Relaxed structures: In0.625Ga0.375As/In0.125Al0.6875Ga0.1875As0.5625Sb0.4375 on InP(001)

Each layer is strained to the substrate's lattice, and an alloy is one quasirandom cell.

Bulk In0.125Al0.6875Ga0.1875As0.5625Sb0.4375, strained in its (001) plane (11 Al, 9 As, 3 Ga, 2 In and 7 Sb atoms), relaxed in r2SCAN+rVV10:
32
Lattice="8.3226 0 0 0 8.3226 0 0 0 11.9105" pbc="T T T"
Al 4.082 0.021 0.676
In 0.113 0.121 0.799
Al 4.159 4.145 0.771
Ga 0.002 4.086 0.877
As 2.128 4.14 2.208
As 6.191 4.127 2.208
As 2.245 0.009 2.292
Sb 6.131 0.011 2.311
Al 2.207 2.095 3.629
Ga 2.18 6.212 3.625
Al 6.114 2.214 3.731
Al 6.129 6.088 3.71
Sb 0.019 2.113 5.133
As 4.133 2.125 5.15
Sb 0.029 6.191 5.16
As 4.129 6.188 5.167
Al 4.168 0.021 6.476
Al 4.067 4.128 6.584
Al 8.294 0.005 6.686
Ga 0.103 4.136 6.782
Sb 2.132 0.11 8.139
As 2.155 4.032 8.112
Sb 6.168 0.024 8.226
Sb 6.187 4.148 8.181
In 2.206 6.126 9.64
Al 2.114 2.207 9.752
Al 6.088 6.225 9.776
Al 6.212 2.116 9.857
As 0.034 2.226 11.149
As 4.125 2.12 11.228
Sb 8.272 6.147 11.211
As 4.201 6.215 11.323

A superlattice of the two layers (16 Al, 38 As, 12 Ga, 20 In and 10 Sb atoms), relaxed in r2SCAN:
96
Lattice="8.3226 0 0 0 8.3226 0 0 0 35.7611" pbc="T T T"
Ga 4.132 4.178 0.625
In 4.157 8.305 0.591
In 0.053 4.164 0.808
In 0.018 8.32 0.769
As 6.101 4.171 2.105
As 2.25 4.172 2.206
As 6.198 8.318 2.227
As 2.137 8.317 2.272
In 6.178 2.123 3.73
In 6.181 6.202 3.744
In 2.156 2.106 3.808
In 2.151 6.22 3.823
As 8.296 2.189 5.261
As 8.295 6.137 5.274
As 4.202 2.078 5.435
As 4.202 6.247 5.442
In 8.274 0.005 6.729
Ga 8.277 4.16 6.719
Ga 4.209 0.002 6.788
Ga 4.196 4.161 6.772
As 2.065 4.16 8.016
As 2.173 0.001 8.12
As 6.244 4.16 8.19
As 6.146 0.001 8.296
In 2.108 2.117 9.625
Ga 6.206 2.112 9.621
In 2.107 6.206 9.623
Ga 6.207 6.211 9.62
As 8.216 2.073 11.017
As 8.216 6.247 11.019
As 4.261 2.177 11.129
As 4.261 6.145 11.126
In 8.269 0 12.599
Ga 4.221 4.161 12.572
In 8.266 4.158 12.575
In 4.201 8.322 12.611
As 2.186 4.156 13.945
As 6.134 4.159 14.096
As 2.066 8.322 14.123
As 6.242 8.322 14.23
In 2.105 2.147 15.616
In 2.102 6.169 15.608
In 6.201 2.122 15.731
In 6.206 6.196 15.726
As 0.029 2.218 17.214
As 0.033 6.108 17.205
As 4.109 2.096 17.301
As 4.109 6.216 17.283
In 0.097 8.319 18.614
Al 4.064 8.308 18.582
Ga 0.02 4.169 18.709
Al 4.13 4.166 18.654
As 6.198 4.172 20.035
As 2.112 4.164 20.084
As 2.207 8.31 20.156
Sb 6.139 8.301 20.163
Al 2.18 2.093 21.465
Al 6.129 2.224 21.525
Ga 2.175 6.216 21.504
Al 6.122 6.084 21.585
As 4.141 2.127 22.949
Sb 0.004 2.114 22.969
Sb 0.023 6.188 23.021
As 4.126 6.19 23.03
Al 4.173 0.035 24.302
Al 4.073 4.116 24.413
Al 8.287 0.009 24.521
Ga 0.104 4.129 24.622
As 2.159 4.027 25.936
Sb 2.132 0.118 25.955
Sb 6.191 4.143 26.013
Sb 6.166 0.027 26.054
In 2.203 6.13 27.452
Al 2.114 2.205 27.57
Al 6.094 6.227 27.597
Al 6.22 2.112 27.68
As 4.128 2.122 29.025
As 0.041 2.214 28.967
Sb 8.276 6.16 29.039
As 4.203 6.214 29.125
Al 4.084 0.027 30.371
Al 4.172 4.14 30.474
In 0.126 0.128 30.557
Ga 0.007 4.079 30.591
As 2.146 4.132 31.898
As 6.195 4.112 31.915
As 2.286 0.017 32.019
Sb 6.105 0.03 32.019
Al 2.252 2.116 33.348
Ga 2.215 6.193 33.314
Al 6.124 6.093 33.38
Al 6.098 2.214 33.466
Sb 0.044 2.1 34.772
Sb 0.034 6.22 34.757
As 4.136 2.207 34.92
As 4.152 6.115 34.853
